Relaxed structures: SrYAgSe3

In SrYAgSe3, a fraction x of the Ag atoms was replaced by Au. Every composition used one cell of 12 atoms with 2 of these sites, and the atoms and the lattice relaxed.

SrYAgSe3 (Cmcm), relaxed in r2SCAN-L (VASP):
{"group": "Cmcm", "cell": {"a": 4.18, "b": 13.818, "c": 10.691}, "sites": [["Ag", "4c", 0, 0.4727, 0.75], ["Se", "4c", 0, 0.0904, 0.75], ["Se", "8f", 0, 0.3595, 0.5542], ["Sr", "4c", 0, 0.2445, 0.25], ["Y", "4a", 0, 0, 0]]}

SrYAgSe3 (Cmcm), relaxed in r2SCAN+SOC (our DFT code):
{"group": "Cmcm", "cell": {"a": 4.182, "b": 13.817, "c": 10.708}, "sites": [["Ag", "4c", 0, 0.473, 0.75], ["Se", "4c", 0, 0.0892, 0.75], ["Se", "8f", 0, 0.3599, 0.5557], ["Sr", "4c", 0, 0.2451, 0.25], ["Y", "4a", 0, 0, 0]]}

SrYAgSe3 (Cmcm), relaxed in HISS (our DFT code):
{"group": "Cmcm", "cell": {"a": 4.181, "b": 13.793, "c": 10.706}, "sites": [["Ag", "4c", 0, 0.4734, 0.75], ["Se", "4c", 0, 0.0889, 0.75], ["Se", "8f", 0, 0.3606, 0.5555], ["Sr", "4c", 0, 0.246, 0.25], ["Y", "4a", 0, 0, 0]]}

Sr2Y2AgAuSe6 (Amm2), relaxed in PBEsol (our DFT code):
{"group": "Amm2", "cell": {"a": 10.536, "b": 4.107, "c": 13.599}, "sites": [["Ag", "2a", 0, 0, 0.5283], ["Au", "2b", 0.5, 0, 0.4685], ["Se", "2a", 0, 0, 0.9108], ["Se", "2b", 0.5, 0, 0.0902], ["Se", "4c", 0.1954, 0, 0.6432], ["Se", "4c", 0.3038, 0, 0.3566], ["Sr", "2a", 0, 0, 0.2438], ["Sr", "2b", 0.5, 0, 0.7577], ["Y", "4c", 0.2526, 0, 0.0006]]}

Sr2Y2AgAuSe6 (Amm2), relaxed in r2SCAN (our DFT code):
{"group": "Amm2", "cell": {"a": 10.71, "b": 4.162, "c": 13.811}, "sites": [["Ag", "2a", 0, 0, 0.5277], ["Au", "2b", 0.5, 0, 0.4673], ["Se", "2a", 0, 0, 0.9112], ["Se", "2b", 0.5, 0, 0.0895], ["Se", "4c", 0.1945, 0, 0.6412], ["Se", "4c", 0.3043, 0, 0.3591], ["Sr", "2a", 0, 0, 0.2447], ["Sr", "2b", 0.5, 0, 0.757], ["Y", "4c", 0.2529, 0, 0.001]]}

Sr2Y2AgAuSe6 (Amm2), relaxed in r2SCAN-L (VASP):
{"group": "Amm2", "cell": {"a": 10.695, "b": 4.162, "c": 13.819}, "sites": [["Ag", "2a", 0, 0, 0.5279], ["Au", "2b", 0.5, 0, 0.4665], ["Se", "2a", 0, 0, 0.9101], ["Se", "2b", 0.5, 0, 0.0913], ["Se", "4c", 0.1959, 0, 0.6415], ["Se", "4c", 0.302, 0, 0.3586], ["Sr", "2a", 0, 0, 0.2441], ["Sr", "2b", 0.5, 0, 0.7578], ["Y", "4c", 0.2529, 0, 0.0011]]}

Sr2Y2AgAuSe6 (Amm2), relaxed in r2SCAN+SOC (our DFT code):
{"group": "Amm2", "cell": {"a": 10.704, "b": 4.159, "c": 13.809}, "sites": [["Ag", "2a", 0, 0, 0.5277], ["Au", "2b", 0.5, 0, 0.4677], ["Se", "2a", 0, 0, 0.911], ["Se", "2b", 0.5, 0, 0.0893], ["Se", "4c", 0.1945, 0, 0.6413], ["Se", "4c", 0.3049, 0, 0.3591], ["Sr", "2a", 0, 0, 0.2445], ["Sr", "2b", 0.5, 0, 0.7572], ["Y", "4c", 0.2532, 0, 0.001]]}

Sr2Y2AgAuSe6 (Amm2), relaxed in HISS (our DFT code):
{"group": "Amm2", "cell": {"a": 10.704, "b": 4.159, "c": 13.781}, "sites": [["Ag", "2a", 0, 0, 0.5273], ["Au", "2b", 0.5, 0, 0.4684], ["Se", "2a", 0, 0, 0.9113], ["Se", "2b", 0.5, 0, 0.0887], ["Se", "4c", 0.1947, 0, 0.6406], ["Se", "4c", 0.3049, 0, 0.36], ["Sr", "2a", 0, 0, 0.2454], ["Sr", "2b", 0.5, 0, 0.7559], ["Y", "4c", 0.2528, 0, 0.0009]]}

SrYAuSe3 (Cmcm), relaxed in r2SCAN-L (VASP):
{"group": "Cmcm", "cell": {"a": 4.144, "b": 13.827, "c": 10.689}, "sites": [["Au", "4c", 0, 0.4663, 0.75], ["Se", "4c", 0, 0.0907, 0.75], ["Se", "8f", 0, 0.3576, 0.5519], ["Sr", "4c", 0, 0.2417, 0.25], ["Y", "4a", 0, 0, 0]]}

SrYAuSe3 (Cmcm), relaxed in r2SCAN+SOC (our DFT code):
{"group": "Cmcm", "cell": {"a": 4.139, "b": 13.804, "c": 10.69}, "sites": [["Au", "4c", 0, 0.4673, 0.75], ["Se", "4c", 0, 0.0887, 0.75], ["Se", "8f", 0, 0.3579, 0.5547], ["Sr", "4c", 0, 0.2421, 0.25], ["Y", "4a", 0, 0, 0]]}

SrYAuSe3 (Cmcm), relaxed in HISS (our DFT code):
{"group": "Cmcm", "cell": {"a": 4.14, "b": 13.77, "c": 10.693}, "sites": [["Au", "4c", 0, 0.468, 0.75], ["Se", "4c", 0, 0.0883, 0.75], ["Se", "8f", 0, 0.3588, 0.5548], ["Sr", "4c", 0, 0.2435, 0.25], ["Y", "4a", 0, 0, 0]]}
